Relaxed surfaces of U3ThC4 (Cmmm)

Miller indices refer to the conventional cell with roughly a = 7.2 Å, b = 10.2 Å, c = 3.6 Å. A slab's termination, or an adsorbate's site, needn't be the most stable one. Unless it was free, the lattice is the bulk crystal's, which may come from another functional.

A (010) slab (16 C, 4 Th and 12 U atoms, net moment 1.1 μB), relaxed in r2SCAN with the first 16 atoms held:
32
Lattice="7.1437 0 0 0 7.1996 0 0 0 23.3994" pbc="T T F"
Th 0 0.012 10.49
C 1.992 1.8 10.49
C 5.152 1.8 10.49
Th 0 3.587 10.49
U 3.572 3.604 10.49
C 1.985 5.4 10.49
C 5.159 5.4 10.49
U 3.572 7.195 10.49
C 3.572 3.658 12.91
C 3.572 7.141 12.91
U 1.786 1.8 13.04
U 5.358 1.8 13.04
U 1.786 5.4 13.04
U 5.358 5.4 13.04
C 0 3.658 13.169
C 0 7.141 13.169
U 1.78 5.4 7.922
U 5.364 5.4 7.922
U 1.787 1.8 7.975
U 5.357 1.8 7.975
C 0 3.774 7.952
C 0 7.026 7.952
C 3.572 3.685 8.129
C 3.572 7.114 8.129
C 1.6 1.8 15.372
C 5.544 1.8 15.372
C 1.606 5.4 15.36
C 5.538 5.4 15.36
Th 3.572 0.006 15.509
Th 3.572 3.594 15.509
U 0 0.001 15.559
U 0 3.599 15.559

A (201) slab (40 C, 10 Th and 30 U atoms, net moment 7.7 μB), relaxed in r2SCAN:
80
Lattice="10.1423 0 0 0 10.1995 0 0 0 26.0549" pbc="T T F"
Th 2.542 0 7.896
U 2.527 5.1 7.942
Th 7.611 5.1 7.897
C 5.201 0 8.031
U 7.6 0 7.953
U 5.066 2.544 7.997
U 0.008 2.557 7.989
C 0.132 5.1 8.03
U 0.008 7.643 7.989
U 5.066 7.655 7.997
C 10.041 0 8.152
C 7.594 2.453 8.203
C 2.525 2.651 8.203
C 4.949 5.1 8.159
C 2.525 7.548 8.203
C 7.594 7.747 8.203
C 7.713 0 10.254
C 2.645 5.1 10.266
C 2.429 0 10.373
C 10.138 2.434 10.35
C 5.098 2.671 10.354
C 7.485 5.1 10.374
C 5.098 7.528 10.354
C 10.138 7.766 10.35
U 10.138 0 10.466
U 2.533 2.547 10.506
U 7.61 2.554 10.502
Th -0.001 5.1 10.548
U 5.068 5.1 10.47
U 7.61 7.646 10.502
U 2.533 7.652 10.506
Th 5.077 0 10.551
C 0.2 0 12.834
C 5.298 5.1 12.826
U 2.552 0 13.029
Th 7.627 0 13.022
C 2.571 2.393 13.035
U 0.02 2.55 13.027
U 5.091 2.55 13.027
C 7.611 2.707 13.02
Th 2.555 5.1 13.033
U 7.63 5.1 13.026
C 7.611 7.492 13.02
U 0.02 7.65 13.027
U 5.091 7.65 13.027
C 2.571 7.807 13.035
C 4.883 0 13.229
C 9.982 5.1 13.221
Th 0.04 0 15.507
U 7.649 2.552 15.549
Th 5.105 5.1 15.503
U 7.649 7.647 15.549
U 5.114 0 15.585
U 2.572 2.546 15.553
U 0.043 5.1 15.589
U 2.572 7.653 15.553
C 2.697 0 15.681
C 5.084 2.429 15.7
C 0.044 2.666 15.705
C 7.753 5.1 15.682
C 0.044 7.533 15.705
C 5.084 7.771 15.7
C 7.537 0 15.789
C 2.469 5.1 15.8
C 5.233 0 17.896
C 7.657 2.448 17.852
C 2.588 2.647 17.852
C 0.141 5.1 17.902
C 2.588 7.552 17.852
C 7.657 7.751 17.852
C 10.05 0 18.025
C 4.98 5.1 18.024
U 7.654 0 18.112
U 0.031 2.543 18.065
U 5.116 2.556 18.058
U 2.582 5.1 18.102
U 5.116 7.644 18.058
U 0.031 7.656 18.065
Th 2.571 0 18.158
Th 7.64 5.1 18.159

A (130) slab (32 C, 8 Th and 24 U atoms, net moment 0.2 μB), relaxed in r2SCAN with the first 26 atoms held:
64
Lattice="7.1996 0 0 0 11.8672 0 0 0 28.5499" pbc="T T F"
C 1.8 6.843 11.736
C 5.4 6.85 11.733
U 3.604 5.417 12.415
U 7.195 5.417 12.415
U 1.8 11.35 12.415
U 5.4 11.35 12.415
C 1.8 3.99 13.094
C 5.4 3.984 13.097
C 3.658 9.794 13.299
C 7.141 9.794 13.299
Th 0.012 2.192 13.95
Th 3.587 2.192 13.95
U 1.8 8.125 13.95
U 5.4 8.125 13.95
C 3.658 6.457 14.6
C 7.141 6.457 14.6
C 1.8 0.393 14.806
C 5.4 0.399 14.803
U 1.8 4.9 15.485
U 5.4 4.9 15.485
U 3.604 10.834 15.485
U 7.195 10.834 15.485
C 1.8 9.407 16.164
C 5.4 9.4 16.167
C 3.658 3.343 16.369
C 7.141 3.343 16.369
Th 3.602 3.179 7.999
Th 7.197 3.179 7.999
C 1.8 1.597 8.791
C 5.4 1.582 8.834
U 3.601 0.007 9.37
U 7.198 0.007 9.37
U 1.8 5.813 9.528
U 5.4 5.827 9.546
C 3.602 4.312 10.162
C 7.197 4.312 10.162
C 1.8 10.593 10.232
C 5.4 10.578 10.242
Th 0.009 8.637 10.889
Th 3.59 8.637 10.889
U 1.8 2.696 10.969
U 5.4 2.702 10.968
C 3.612 0.951 11.476
C 7.188 0.951 11.476
Th 0.005 7.624 16.968
Th 3.594 7.624 16.968
U 1.8 1.652 17.057
U 5.4 1.677 17.067
C 3.62 11.728 17.582
C 7.18 11.728 17.582
C 1.8 5.849 17.824
C 5.4 5.867 17.83
U 5.4 10.429 18.539
U 3.605 4.384 18.624
U 7.194 4.384 18.624
U 1.8 10.401 18.556
C 1.8 3.077 18.685
C 5.4 3.1 18.739
C 3.75 8.889 19.204
C 7.049 8.889 19.204
U 1.8 7.278 19.955
U 5.4 7.283 19.968
C 3.619 6.098 20.162
C 7.181 6.098 20.162

A (010) slab (16 C, 4 Th and 12 U atoms, net moment 6.7 μB), relaxed in RPBE with the first 16 atoms held:
32
Lattice="7.1313 0 0 0 7.1769 0 0 0 23.3712" pbc="T T F"
C 0 0 10.208
C 0 3.588 10.208
U 1.783 1.794 10.347
U 5.348 1.794 10.347
U 1.783 5.383 10.347
U 5.348 5.383 10.347
C 3.566 0 10.487
C 3.566 3.588 10.487
Th 0 0 12.884
U 3.566 0 12.884
C 1.995 1.794 12.884
C 5.136 1.794 12.884
Th 0 3.588 12.884
U 3.566 3.588 12.884
C 1.995 5.383 12.884
C 5.136 5.383 12.884
U 0 0 7.837
U 0 3.588 7.837
Th 3.566 0 7.904
Th 3.566 3.588 7.904
C 1.556 1.794 8.007
C 5.575 1.794 8.007
C 1.556 5.383 8.007
C 5.575 5.383 8.007
C 3.566 0 15.267
C 3.566 3.588 15.267
U 1.782 1.794 15.401
U 5.349 1.794 15.401
U 1.782 5.383 15.401
U 5.349 5.383 15.401
C 0 0 15.456
C 0 3.588 15.456

A (010) slab (16 C, 4 Th and 12 U atoms, net moment 6 μB), relaxed in RPBE with the first 16 atoms held:
32
Lattice="7.1313 0 0 0 7.1769 0 0 0 23.3712" pbc="T T F"
C 0 0 6.665
U 1.782 1.794 6.72
U 5.349 1.794 6.72
C 0 3.588 6.665
U 1.782 5.383 6.72
U 5.349 5.383 6.72
C 3.566 0 6.855
C 3.566 3.588 6.855
Th 0 0 9.237
U 3.566 0 9.237
C 1.995 1.794 9.237
C 5.136 1.794 9.237
Th 0 3.588 9.237
U 3.566 3.588 9.237
C 1.995 5.383 9.237
C 5.136 5.383 9.237
U 1.785 1.794 11.734
U 5.346 1.794 11.734
U 1.785 5.383 11.734
U 5.346 5.383 11.734
C 3.566 0 11.777
C 3.566 3.588 11.777
C 0 0 11.981
C 0 3.588 11.981
C 1.59 1.794 14.069
C 5.541 1.794 14.069
C 1.59 5.383 14.069
C 5.541 5.383 14.069
U 0 0 14.272
Th 3.566 0 14.266
U 0 3.588 14.272
Th 3.566 3.588 14.266

A (010) slab with N added as an adsorbate (16 C, 1 N, 4 Th and 12 U atoms, net moment 6.8 μB), relaxed in RPBE with the first 16 atoms held:
33
Lattice="7.1313 0 0 0 7.1769 0 0 0 23.3712" pbc="T T F"
U 0 0 6.587
U 0 3.588 6.587
Th 3.566 0 6.654
Th 3.566 3.588 6.654
C 1.556 1.794 6.757
C 5.575 1.794 6.757
C 1.556 5.383 6.757
C 5.575 5.383 6.757
C 0 0 8.958
C 0 3.588 8.958
U 1.783 1.794 9.097
U 5.348 1.794 9.097
U 1.783 5.383 9.097
U 5.348 5.383 9.097
C 3.566 0 9.237
C 3.566 3.588 9.237
Th 0 0.001 11.617
Th 0 3.581 11.619
C 1.975 1.784 11.716
C 5.157 1.783 11.72
U 3.566 3.581 11.657
U 3.566 7.17 11.662
C 1.961 5.387 11.843
C 5.171 5.388 11.841
C 3.566 3.564 13.923
C 3.567 7.153 14.033
U 1.799 1.78 14.211
U 5.333 1.779 14.211
C 0.002 3.615 14.197
U 1.765 5.377 14.211
U 5.368 5.378 14.21
C 7.13 7.062 14.187
N 3.561 3.131 15.207

A (010) slab (16 C, 4 Th and 12 U atoms, net moment 7.6 μB), relaxed in RPBE with the first 16 atoms held:
32
Lattice="7.1313 0 0 0 7.1769 0 0 0 23.3712" pbc="T T F"
U 0 0 6.587
U 0 3.588 6.587
Th 3.566 0 6.654
Th 3.566 3.588 6.654
C 1.556 1.794 6.757
C 5.575 1.794 6.757
C 1.556 5.383 6.757
C 5.575 5.383 6.757
C 0 0 8.958
C 0 3.588 8.958
U 1.783 1.794 9.097
U 5.348 1.794 9.097
U 1.783 5.383 9.097
U 5.348 5.383 9.097
C 3.566 0 9.237
C 3.566 3.588 9.237
Th 0 0.001 11.613
Th 0 3.587 11.613
U 3.566 3.589 11.655
U 3.566 7.175 11.655
C 1.972 1.794 11.805
C 5.159 1.794 11.805
C 1.971 5.382 11.802
C 5.161 5.382 11.803
C 3.566 3.589 14.016
C 3.566 7.174 14.016
U 1.78 1.794 14.182
U 5.352 1.794 14.181
C 0 3.631 14.188
U 1.781 5.382 14.191
U 5.349 5.382 14.192
C 0 7.133 14.188
